Relaxed point defects in Hf5MoN6 (C2/m)

Each is one defect in a periodic cell, named by the atoms that it adds and removes. Nearby atoms may have rearranged, and its site needn't be the most stable one. Unless it was free, the lattice is the bulk crystal's, which may come from another functional.

Pd in place of one Hf atom (Hf29Mo6N36Pd), relaxed in r2SCAN:
72
Lattice="0 9.5512 0 -6.4601 -4.7756 -5.1951 -3.6211 0 10.3665" pbc="T T T"
Pd -6.569 4.763 -4.738
N -5.514 0.003 -3.934
N -5.459 -2.987 -3.846
N -5.455 2.992 -3.843
Hf -7.351 -3.223 -2.595
Hf -7.353 3.224 -2.59
Mo -4.406 4.779 -2.593
Hf -4.564 -1.549 -2.542
Mo -7.334 0.001 -2.538
Hf -4.562 1.554 -2.542
N -6.36 4.779 -1.355
N -6.389 -1.659 -1.25
N -6.388 1.661 -1.25
N -3.655 3.093 -1.255
N -3.655 6.464 -1.254
N -3.754 0.001 -1.203
Hf -2.783 4.778 -0.103
Hf -2.643 -1.489 -0.044
Hf -5.498 0.003 0.011
Hf -2.642 1.493 -0.045
Hf -8.262 4.775 -0.02
Hf -5.56 3.264 0.054
Hf -5.557 6.291 0.052
N -1.819 3.155 1.238
N -4.431 4.779 1.233
N -1.82 6.399 1.238
N -7.399 -3.117 1.281
N -4.588 -1.608 1.289
N -7.267 0.002 1.263
N -4.588 1.611 1.29
N -7.401 3.121 1.281
N -2.033 0.004 1.439
Mo -6.308 4.776 2.438
Hf -6.459 -1.588 2.598
Hf -6.461 1.595 2.596
Hf -3.622 3.185 2.56
Hf -3.621 6.373 2.562
Mo -3.801 -0.001 2.78
N -8.161 4.778 3.741
N -8.251 -1.619 3.916
N -5.657 0.004 3.929
N -8.252 1.623 3.917
N -2.673 1.662 3.88
N -5.488 3.159 3.881
N -2.797 4.777 3.894
N -5.49 6.395 3.88
N -2.672 7.892 3.881
Hf -4.517 -1.511 5.106
Hf -4.519 1.514 5.108
Hf -7.41 3.29 5.168
Hf -1.811 3.262 5.185
Hf -4.572 4.778 5.153
Hf -7.41 6.266 5.169
Hf -1.812 6.292 5.187
Hf -7.283 0.003 5.26
N -6.414 -1.665 6.43
N -6.413 1.67 6.429
N -3.684 3.124 6.406
N -6.322 4.777 6.355
N -3.685 6.43 6.407
N -3.713 0.004 6.503
Hf -5.511 3.225 7.694
Mo -2.714 4.777 7.692
Hf -5.512 6.33 7.695
Mo -5.595 0.003 7.828
Hf -2.732 1.537 7.774
Hf -2.734 8.019 7.774
N -4.552 1.745 8.972
N -4.555 7.812 8.97
N -4.548 4.779 9.087
Hf -3.619 3.18 10.351
Hf -3.619 6.38 10.353

Pd in place of one Mo atom (Hf30Mo5N36Pd), relaxed in r2SCAN:
72
Lattice="0 9.5512 0 -6.4601 -4.7756 -5.1951 -3.6211 0 10.3665" pbc="T T T"
N -5.418 -0.05 -3.98
N -5.575 -3.141 -3.916
N -5.592 3.118 -3.915
Mo -4.521 4.756 -2.74
Hf -7.362 -3.192 -2.602
Hf -4.659 -1.604 -2.603
Pd -7.365 0.582 -2.6
Hf -4.637 1.59 -2.595
Hf -7.363 3.277 -2.601
N -3.817 -0.008 -1.319
N -3.678 3.155 -1.287
N -6.383 4.767 -1.334
N -3.676 6.378 -1.299
N -6.395 -1.704 -1.225
N -6.321 1.705 -1.118
Hf -2.726 -1.492 -0.088
Hf -2.724 1.497 -0.066
Hf -8.266 -4.77 -0.008
Hf -8.255 -1.545 -0.015
Hf -5.512 -0.024 -0.02
Hf -8.268 1.517 0
Hf -0.009 3.229 0.009
Hf -2.752 4.751 0.012
Hf -5.537 3.285 0.078
Hf -5.54 6.272 0.056
N -1.942 6.48 1.109
N -1.869 3.071 1.215
N -7.377 -3.132 1.29
N -4.586 -1.621 1.279
N -7.278 -0.008 1.289
N -1.88 -0.009 1.324
N -4.588 1.605 1.289
N -7.385 3.123 1.29
N -4.447 4.768 1.312
Mo -6.322 4.775 2.507
Hf -9.172 -3.221 2.581
Hf -6.428 -1.602 2.588
Mo -9.171 -0.001 2.575
Hf -6.423 1.596 2.593
Hf -9.173 3.21 2.582
Hf -3.604 3.17 2.594
Hf -3.627 6.366 2.586
Mo -3.742 -0.016 2.73
N -8.206 4.767 3.834
N -8.219 -1.643 3.921
N -5.579 -0.005 3.896
N -8.219 1.631 3.928
N -2.687 1.636 3.909
N -5.475 3.141 3.911
N -5.464 6.4 3.91
N -2.673 7.894 3.906
N -2.846 4.726 3.972
Hf -4.508 -1.513 5.135
Hf -4.51 1.508 5.135
Hf -10.079 -4.771 5.169
Hf -7.271 -0.009 5.168
Hf -10.077 1.516 5.166
Hf -7.376 3.263 5.221
Hf -4.612 4.766 5.192
Hf -7.374 6.282 5.22
N -6.409 -1.636 6.445
N -6.42 1.624 6.447
N -3.667 3.13 6.436
N -3.667 6.41 6.429
N -3.679 -0.009 6.524
N -6.305 4.771 6.461
Mo -5.564 -0.002 7.848
Hf -5.458 3.174 7.769
Hf -5.462 6.372 7.766
N -4.508 1.643 9.066
N -4.603 4.768 9.067
N -4.5 7.898 9.068

Pd in place of one N atom (Hf30Mo6N35Pd), relaxed in r2SCAN:
72
Lattice="0 9.5512 0 -6.4601 -4.7756 -5.1951 -3.6211 0 10.3665" pbc="T T T"
N -5.569 0.048 -3.868
N -5.583 3.125 -3.948
Pd -5.454 -3.293 -3.823
Hf -4.598 1.614 -2.592
Hf -7.339 3.218 -2.62
Hf -4.516 -1.409 -2.523
Mo -4.507 4.519 -2.42
N -6.387 -1.624 -1.262
N -3.643 0.07 -1.275
N -6.39 1.657 -1.268
N -6.5 4.768 -1.293
N -3.663 6.414 -1.273
N -3.593 3.05 -1.152
Hf -8.236 1.516 -0.063
Hf -2.792 -1.557 0.048
Hf -8.234 -1.494 -0.037
Hf -5.508 -0.009 0.021
Hf -5.502 3.241 -0.003
Hf -8.258 4.778 -0.001
Hf -2.756 4.774 -0.008
Hf -5.517 6.305 -0.049
Hf -2.769 1.532 0.071
N -7.364 -3.137 1.235
N -4.603 -1.633 1.272
N -7.374 0.019 1.317
N -1.742 0.003 1.277
N -4.62 1.636 1.311
N -7.368 3.144 1.256
N -1.861 3.205 1.3
N -4.522 4.801 1.27
N -1.819 6.384 1.278
Hf -6.399 -1.564 2.55
Hf -9.166 -3.189 2.563
Mo -3.581 -0.012 2.574
Hf -6.423 1.578 2.594
Hf -3.705 3.221 2.597
Mo -6.376 4.773 2.566
Hf -3.661 6.387 2.583
Hf -1.066 1.633 2.684
Mo -0.968 4.778 2.751
N -8.217 -1.615 3.848
N -5.491 0.006 3.84
N -8.294 4.76 3.818
N -8.19 1.667 3.896
N -5.483 3.137 3.941
N -2.841 4.784 3.902
N -5.382 6.435 3.875
N -2.697 7.912 3.925
N -2.783 1.652 3.966
Hf -7.182 6.296 4.966
Hf -10.032 1.522 5.122
Hf -4.591 -1.494 5.194
Hf -7.333 -0.002 5.178
Hf -4.611 1.516 5.214
Hf -7.361 3.288 5.178
Hf -4.537 4.774 5.196
N -6.414 -1.626 6.438
N -3.551 -0.009 6.443
N -6.439 1.637 6.45
N -6.344 4.765 6.438
N -3.665 6.395 6.428
N -3.656 3.171 6.47
Mo -5.374 0.013 7.712
Hf -5.527 6.362 7.748
Hf -2.731 7.924 7.749
Hf -5.511 3.168 7.764
Mo -2.781 4.825 7.876
N -4.59 7.85 9.037
N -4.541 1.648 9.071
N -4.675 4.805 9.064
Hf -3.749 -0.109 10.182
Hf -3.6 3.333 10.241
